Relaxed structures: F-43m NiMnSb(100) on Pm-3m LuMg(100)

4 cells of NiMnSb(100) on 5 of LuMg(100), with [01-1] along [012]; the film is strained by +0.0% and +0.0% in the plane and +0.0% along its normal. The learned potential PET-MAD placed the film on the substrate, for up to three pairs of terminations. DFT then relaxed up to 6 Å on each side of the interface, with the rest of the substrate held and the rest of the film rigid, and the same atoms of each slab alone.

The interface (20 Lu, 20 Mg, 16 Mn, 16 Ni and 16 Sb atoms), relaxed in r2SCAN+rVV10:
88
Lattice="3.7097 7.4193 0 -7.4193 3.7097 0 0 0 38.4" pbc="T T F"
Mg -1.854 1.851 6.806
Mg -5.564 5.561 6.806
Mg -1.854 5.561 6.806
Mg 1.855 5.561 6.806
Mg -1.854 9.27 6.806
Lu -7.418 3.709 8.706
Lu -3.709 3.709 8.706
Lu 0.001 3.709 8.706
Lu -3.709 7.418 8.706
Lu 0.001 7.418 8.706
Mg -1.853 1.853 10.555
Mg -5.563 5.562 10.555
Mg -1.853 5.562 10.555
Mg 1.857 5.562 10.555
Mg -1.853 9.272 10.555
Lu 0 0 12.371
Lu -3.71 3.71 12.371
Lu 0 3.71 12.371
Lu -3.71 7.419 12.371
Lu 0 7.419 12.371
Mg -1.855 1.855 14.225
Mg -5.564 5.564 14.225
Mg -1.855 5.564 14.225
Mg 1.855 5.564 14.225
Mg -1.855 9.274 14.225
Lu -0.031 3.748 15.831
Lu -3.686 3.714 15.909
Lu -3.705 11.053 15.895
Lu 0.014 7.263 16.331
Lu -3.738 7.634 16.343
Mg -5.642 5.442 17.544
Mg -1.738 2.007 17.652
Mg -2.394 5.445 18.47
Mg -1.307 9.626 18.457
Lu 0.899 4.437 18.798
Mg 2.966 7.033 18.902
Lu -0.088 7.08 20.411
Lu -3.514 8.123 20.413
Lu -1.909 2.933 20.582
Lu -5.458 4.815 20.553
Ni 0.981 3.811 21.247
Ni -0.922 9.474 21.241
Ni -2.721 5.665 21.251
Ni 2.763 7.634 21.327
Mn 1.886 5.725 22.698
Mn 0.028 2.01 22.814
Sb -0.845 4.816 22.756
Sb -4.585 6.638 22.836
Mn -1.821 7.578 22.839
Sb -2.788 10.353 22.762
Mn -3.682 3.872 22.858
Sb 0.936 8.53 22.859
Ni -3.69 8.515 24.247
Ni -1.811 2.966 24.255
Ni -5.543 4.787 24.255
Ni 0.043 6.645 24.254
Sb 0.031 2.019 25.741
Sb -3.678 3.873 25.746
Mn -0.892 4.803 25.73
Sb 1.887 5.726 25.732
Mn -4.609 6.655 25.747
Sb -1.825 7.58 25.738
Mn -2.754 10.36 25.724
Mn 0.96 8.508 25.75
Ni 0.959 3.872 27.201
Ni -2.751 5.727 27.201
Ni 2.813 7.582 27.201
Ni -0.896 9.437 27.201
Mn 0.031 2.017 28.668
Mn -3.679 3.872 28.668
Sb -0.896 4.8 28.668
Mn 1.886 5.727 28.668
Sb -4.606 6.655 28.668
Mn -1.824 7.582 28.668
Sb 0.959 8.509 28.668
Sb -2.751 10.364 28.668
Ni -1.824 2.945 30.135
Ni -5.533 4.8 30.135
Ni 0.031 6.655 30.135
Ni -3.679 8.509 30.135
Sb 0.031 2.017 31.602
Sb -3.679 3.872 31.602
Mn -0.896 4.8 31.602
Sb 1.886 5.727 31.602
Mn -4.606 6.655 31.602
Sb -1.824 7.582 31.602
Mn 0.959 8.509 31.602
Mn -2.751 10.364 31.602

The strained slab of F-43m NiMnSb(100) alone (16 Mn, 16 Ni and 16 Sb atoms), relaxed in r2SCAN+rVV10:
48
Lattice="3.7097 7.4193 0 -7.4193 3.7097 0 0 0 24" pbc="T T F"
Ni 0.953 3.866 6.994
Ni -2.756 5.721 6.994
Ni 2.808 7.575 6.994
Ni -0.901 9.43 6.994
Sb -0.901 4.793 8.285
Sb -4.611 6.648 8.285
Sb 0.953 8.503 8.285
Sb -2.756 10.358 8.285
Mn 0.026 2.011 8.363
Mn -3.684 3.866 8.363
Mn 1.881 5.721 8.363
Mn -1.829 7.576 8.363
Ni -1.829 2.939 9.792
Ni -5.539 4.794 9.792
Ni 0.026 6.648 9.792
Ni -3.684 8.503 9.792
Mn -0.902 4.794 11.233
Mn -4.611 6.649 11.233
Mn 0.953 8.503 11.233
Mn -2.756 10.358 11.233
Sb 0.026 2.011 11.287
Sb -3.684 3.866 11.287
Sb 1.881 5.721 11.287
Sb -1.829 7.576 11.287
Ni 0.953 3.866 12.733
Ni -2.757 5.721 12.733
Ni 2.808 7.576 12.733
Ni -0.902 9.431 12.733
Mn 0.026 2.011 14.2
Mn -3.684 3.866 14.2
Sb -0.902 4.794 14.2
Mn 1.881 5.721 14.2
Sb -4.611 6.649 14.2
Mn -1.829 7.576 14.2
Sb 0.953 8.503 14.2
Sb -2.757 10.358 14.2
Ni -1.829 2.939 15.667
Ni -5.539 4.794 15.667
Ni 0.026 6.649 15.667
Ni -3.684 8.503 15.667
Sb 0.026 2.011 17.134
Sb -3.684 3.866 17.134
Mn -0.902 4.794 17.134
Sb 1.881 5.721 17.134
Mn -4.611 6.649 17.134
Sb -1.829 7.576 17.134
Mn 0.953 8.503 17.134
Mn -2.757 10.358 17.134

The interface (20 Lu, 20 Mg, 16 Mn, 16 Ni and 16 Sb atoms), relaxed in r2SCAN+rVV10:
88
Lattice="3.7097 7.4193 0 -7.4193 3.7097 0 0 0 38.4" pbc="T T F"
Lu -7.416 3.712 7.152
Lu -3.706 3.712 7.152
Lu 0.003 3.712 7.152
Lu -3.706 7.422 7.152
Lu 0.003 7.422 7.152
Mg -1.853 1.858 8.976
Mg -5.562 5.568 8.976
Mg -1.853 5.568 8.976
Mg 1.857 5.568 8.976
Mg -1.853 9.277 8.976
Lu -0.003 0.002 10.802
Lu -3.712 3.712 10.802
Lu -0.003 3.712 10.802
Lu -3.712 7.421 10.802
Lu -0.003 7.421 10.802
Mg -1.855 1.855 12.628
Mg -5.564 5.564 12.628
Mg -1.855 5.564 12.628
Mg 1.855 5.564 12.628
Mg -1.855 9.274 12.628
Lu 0 0 14.483
Lu -3.71 3.71 14.483
Lu 0 3.71 14.483
Lu -3.71 7.419 14.483
Lu 0 7.419 14.483
Mg 1.865 5.508 16.152
Mg -1.867 1.933 16.348
Mg -5.537 5.491 16.366
Mg -1.727 9.366 16.48
Mg -2.038 5.401 16.62
Lu 0.216 7.182 18.012
Lu 3.519 7.282 18.238
Lu -3.932 7.611 18.189
Lu 0.222 3.704 18.354
Mg -2.341 2.369 19.301
Lu -4.561 4.517 19.425
Mg -1.548 8.986 19.55
Mg -1.843 6.186 19.919
Mg 1.751 5.524 20.309
Mg 0.027 1.68 20.612
Ni -4.766 6.633 20.698
Ni 0.527 7.884 20.784
Ni -3.096 10.323 20.838
Ni -1.046 4.095 20.858
Mn -2.175 2.507 22.361
Sb -3.028 5.318 22.362
Mn -0.283 6.193 22.433
Mn -3.832 8.243 22.362
Sb -1.167 9.068 22.401
Sb 0.81 3.542 22.498
Mn -5.709 4.432 22.492
Sb 2.475 7.25 22.489
Ni -0.21 1.663 23.878
Ni -3.923 3.48 23.903
Ni 1.653 5.376 23.934
Ni -2.092 7.182 23.869
Sb -2.067 2.569 25.369
Mn 0.712 3.496 25.391
Sb -5.782 4.42 25.38
Mn -3.003 5.343 25.356
Sb -0.23 6.278 25.375
Mn 2.574 7.219 25.388
Sb -3.916 8.129 25.371
Mn -1.145 9.043 25.355
Ni -1.143 4.421 26.835
Ni -4.853 6.276 26.835
Ni 0.712 8.131 26.835
Ni -2.998 9.986 26.835
Mn -2.071 2.567 28.302
Sb 0.712 3.494 28.302
Mn -5.78 4.421 28.302
Sb -2.998 5.349 28.302
Mn -0.216 6.276 28.302
Sb 2.566 7.204 28.302
Mn -3.926 8.131 28.302
Sb -1.143 9.058 28.302
Ni -0.216 1.639 29.769
Ni -3.926 3.494 29.769
Ni 1.639 5.349 29.769
Ni -2.071 7.204 29.769
Sb -2.071 2.567 31.236
Mn 0.712 3.494 31.236
Sb -5.78 4.421 31.236
Mn -2.998 5.349 31.236
Sb -0.216 6.276 31.236
Mn 2.566 7.204 31.236
Sb -3.926 8.131 31.236
Mn -1.143 9.058 31.236

The interface (20 Lu, 20 Mg, 16 Mn, 16 Ni and 16 Sb atoms), relaxed in r2SCAN+rVV10:
88
Lattice="3.7097 7.4193 0 -7.4193 3.7097 0 0 0 40.32" pbc="T T F"
Mg -1.854 1.851 7.301
Mg -5.564 5.561 7.301
Mg -1.854 5.561 7.301
Mg 1.855 5.561 7.301
Mg -1.854 9.27 7.301
Lu -7.418 3.709 9.201
Lu -3.709 3.709 9.201
Lu 0.001 3.709 9.201
Lu -3.709 7.418 9.201
Lu 0.001 7.418 9.201
Mg -1.853 1.853 11.05
Mg -5.563 5.562 11.05
Mg -1.853 5.562 11.05
Mg 1.857 5.562 11.05
Mg -1.853 9.272 11.05
Lu 0 0 12.865
Lu -3.71 3.71 12.865
Lu 0 3.71 12.865
Lu -3.71 7.419 12.865
Lu 0 7.419 12.865
Mg -1.855 1.855 14.72
Mg -5.564 5.564 14.72
Mg -1.855 5.564 14.72
Mg 1.855 5.564 14.72
Mg -1.855 9.274 14.72
Lu -3.699 7.411 16.419
Lu -0.102 7.424 16.485
Lu -7.237 3.729 16.551
Lu -3.708 3.688 16.625
Lu -0.067 3.74 16.594
Mg 1.874 5.664 18.049
Mg -1.797 1.7 18.207
Mg -5.42 5.732 18.441
Mg -1.9 9.059 18.499
Mg -2.082 5.755 18.637
Lu -3.618 3.176 20.312
Lu -0.317 3.688 20.281
Lu -7.103 4.019 20.309
Lu 0.649 7.204 20.381
Lu -4.377 8.06 20.412
Sb -1.532 1.758 22.483
Mn -2.376 4.596 22.692
Sb 0.452 5.375 22.679
Mn -6.02 6.32 22.657
Sb -5.244 3.631 22.783
Mn 3.157 6.319 22.792
Mn -0.627 8.381 22.765
Sb -3.208 7.266 22.891
Ni -0.548 3.554 24.09
Ni 1.281 7.335 24.09
Ni -4.244 5.434 24.258
Ni -2.412 9.206 24.304
Mn -1.48 1.748 25.593
Sb 1.291 2.673 25.648
Mn 0.375 5.447 25.623
Mn -5.176 3.611 25.705
Sb -2.371 4.505 25.66
Sb 3.119 6.413 25.682
Mn -3.337 7.314 25.715
Sb -0.528 8.234 25.682
Ni 0.368 0.833 27.134
Ni -3.314 2.671 27.138
Ni 2.213 4.533 27.131
Ni -1.463 6.374 27.13
Sb -1.476 1.748 28.601
Mn 1.306 2.675 28.601
Sb -5.186 3.602 28.601
Mn -2.404 4.53 28.601
Sb 0.379 5.457 28.601
Mn 3.161 6.385 28.601
Sb -3.331 7.312 28.601
Mn -0.549 8.24 28.601
Ni -0.549 3.602 30.068
Ni -4.258 5.457 30.068
Ni 1.306 7.312 30.068
Ni -2.404 9.167 30.068
Mn -1.476 1.748 31.535
Sb 1.306 2.675 31.535
Mn -5.186 3.602 31.535
Sb -2.404 4.53 31.535
Mn 0.379 5.457 31.535
Sb 3.161 6.385 31.535
Mn -3.331 7.312 31.535
Sb -0.549 8.24 31.535
Ni 0.379 0.82 33.002
Ni -3.331 2.675 33.002
Ni 2.234 4.53 33.002
Ni -1.476 6.385 33.002

The strained slab of F-43m NiMnSb(100) alone (16 Mn, 16 Ni and 16 Sb atoms), relaxed in r2SCAN+rVV10:
48
Lattice="3.7097 7.4193 0 -7.4193 3.7097 0 0 0 24" pbc="T T F"
Sb -1.466 1.756 6.807
Sb -5.175 3.611 6.807
Sb 0.389 5.466 6.807
Sb -3.321 7.321 6.807
Mn 1.316 2.683 6.929
Mn -2.393 4.538 6.929
Mn 3.171 6.393 6.929
Mn -0.539 8.248 6.929
Ni -0.538 3.611 8.346
Ni -4.248 5.466 8.346
Ni 1.316 7.321 8.346
Ni -2.393 9.176 8.346
Mn -1.466 1.756 9.748
Mn -5.175 3.611 9.748
Mn 0.389 5.466 9.748
Mn -3.32 7.321 9.748
Sb 1.317 2.684 9.83
Sb -2.393 4.539 9.83
Sb 3.172 6.394 9.83
Sb -0.538 8.249 9.83
Ni 0.39 0.83 11.272
Ni -3.32 2.684 11.272
Ni 2.244 4.539 11.272
Ni -1.465 6.394 11.272
Sb -1.465 1.757 12.733
Mn 1.317 2.685 12.733
Sb -5.175 3.612 12.733
Mn -2.393 4.539 12.733
Sb 0.39 5.467 12.733
Mn 3.172 6.394 12.733
Sb -3.32 7.322 12.733
Mn -0.538 8.249 12.733
Ni -0.538 3.612 14.2
Ni -4.247 5.467 14.2
Ni 1.317 7.322 14.2
Ni -2.393 9.177 14.2
Mn -1.465 1.757 15.667
Sb 1.317 2.685 15.667
Mn -5.175 3.612 15.667
Sb -2.393 4.539 15.667
Mn 0.39 5.467 15.667
Sb 3.172 6.394 15.667
Mn -3.32 7.322 15.667
Sb -0.538 8.249 15.667
Ni 0.39 0.83 17.134
Ni -3.32 2.685 17.134
Ni 2.245 4.54 17.134
Ni -1.465 6.394 17.134
